Relaxed point defects in Sc5SiS4 (I4/m)

Each is one defect in a periodic cell, named by the atoms that it adds and removes. Nearby atoms may have rearranged, and its site needn't be the most stable one. Unless it was free, the lattice is the bulk crystal's, which may come from another functional.

One interstitial F atom (FS32Sc40Si8), relaxed in r2SCAN with the lattice free:
81
Lattice="-8.3608 8.3608 0 0 -8.3608 -10.5582 -16.7216 -16.7216 -21.1164" pbc="T T T"
S -18.381 -20.063 -29.046
Sc -22.586 -15.887 -29.033
Sc -20.08 -14.978 -26.46
S -15.896 -19.231 -26.397
S -19.259 -17.538 -26.369
Sc -16.732 -16.71 -26.381
Sc -23.384 -13.338 -26.408
S -19.965 -14.861 -23.918
S -13.375 -18.352 -23.771
Sc -14.245 -15.901 -23.754
Sc -17.494 -14.214 -23.762
Sc -20.911 -12.474 -23.789
S -18.39 -11.688 -23.769
Sc -24.262 -10.83 -23.755
Si -16.743 -16.716 -23.743
Sc -16.668 -16.7 -21.096
S -14.185 -15.876 -21.113
Sc -11.734 -15.006 -21.131
S -17.571 -14.194 -21.117
Sc -15.023 -13.349 -21.129
Si -20.896 -12.55 -21.142
Sc -18.421 -11.708 -21.129
S -15.874 -10.863 -21.117
Sc -21.711 -10.051 -21.131
S -19.259 -9.181 -21.113
Sc -16.777 -8.357 -21.096
Sc -9.185 -14.23 -18.478
S -15.064 -13.355 -18.487
Sc -12.543 -12.519 -18.504
S -10.01 -11.707 -18.476
Sc -15.913 -10.83 -18.477
S -13.371 -9.992 -18.516
Sc -19.219 -9.17 -18.475
Si -16.746 -8.356 -18.453
S -20.074 -6.683 -18.507
Sc -14.273 -7.525 -18.424
Si -12.55 -12.505 -15.874
S -7.54 -10.88 -15.85
Sc -13.364 -10.032 -15.852
Sc -11.72 -6.665 -15.852
S -17.544 -5.817 -15.85
Sc -10.063 -11.705 -15.848
S -10.876 -9.177 -15.82
Sc -8.352 -8.348 -15.823
S -14.207 -7.52 -15.82
Sc -15.021 -4.992 -15.848
S -5.119 -10.197 -13.36
Sc -10.839 -9.157 -13.196
Si -8.34 -8.342 -13.185
S -11.709 -6.705 -13.213
Sc -9.182 -5.867 -13.197
S -15.055 -5.009 -13.211
Sc -12.533 -4.222 -13.231
S -10.027 -3.319 -13.209
Sc -15.95 -2.482 -13.204
Sc -5.836 -7.564 -13.144
F -4.181 -8.348 -11.884
Sc -3.397 -6.693 -10.624
S -9.203 -5.836 -10.557
Sc -6.676 -4.94 -10.564
Si -12.549 -4.147 -10.584
Sc -10.047 -3.396 -10.564
S -7.52 -2.5 -10.557
Sc -13.326 -1.643 -10.624
S -6.029 -7.411 -10.409
S -10.694 -0.925 -10.409
S -11.713 1.656 -7.957
Sc -0.81 -5.867 -7.919
S -6.713 -4.989 -7.918
Sc -4.181 -4.178 -7.946
Sc -7.538 -2.466 -7.92
S -5.01 -1.653 -7.949
Sc -10.811 -0.81 -7.866
Si -8.337 0.021 -7.894
Si -4.173 -4.192 -5.316
Sc -1.7 -3.359 -5.291
Sc -5.004 -1.719 -5.344
S -5.825 0.842 -5.253
S -9.188 2.534 -5.281
S -6.696 3.344 -2.651
Sc -2.526 -0.772 -2.586
